Relaxed surfaces of Nb2BN (Cmcm)

Miller indices refer to the conventional cell with roughly a = 3.2 Å, b = 17.8 Å, c = 3.1 Å. A slab's termination, or an adsorbate's site, needn't be the most stable one. Unless it was free, the lattice is the bulk crystal's, which may come from another functional.

A (010) slab (4 B, 4 N and 8 Nb atoms), relaxed in r2SCAN:
16
Lattice="3.1155 0 0 0 3.1661 0 0 0 30.6994" pbc="T T F"
N 0.779 0 7.375
Nb 2.337 1.583 7.697
Nb 0.779 0 9.575
B 2.337 1.583 10.375
B 0.779 1.583 11.362
Nb 2.337 0 12.179
Nb 0.779 1.583 14.116
N 2.337 0 14.358
N 0.779 1.583 16.342
Nb 2.337 0 16.583
Nb 0.779 1.583 18.521
B 2.337 0 19.338
B 0.779 0 20.324
Nb 2.337 1.583 21.124
Nb 0.779 0 23.003
N 2.337 1.583 23.325
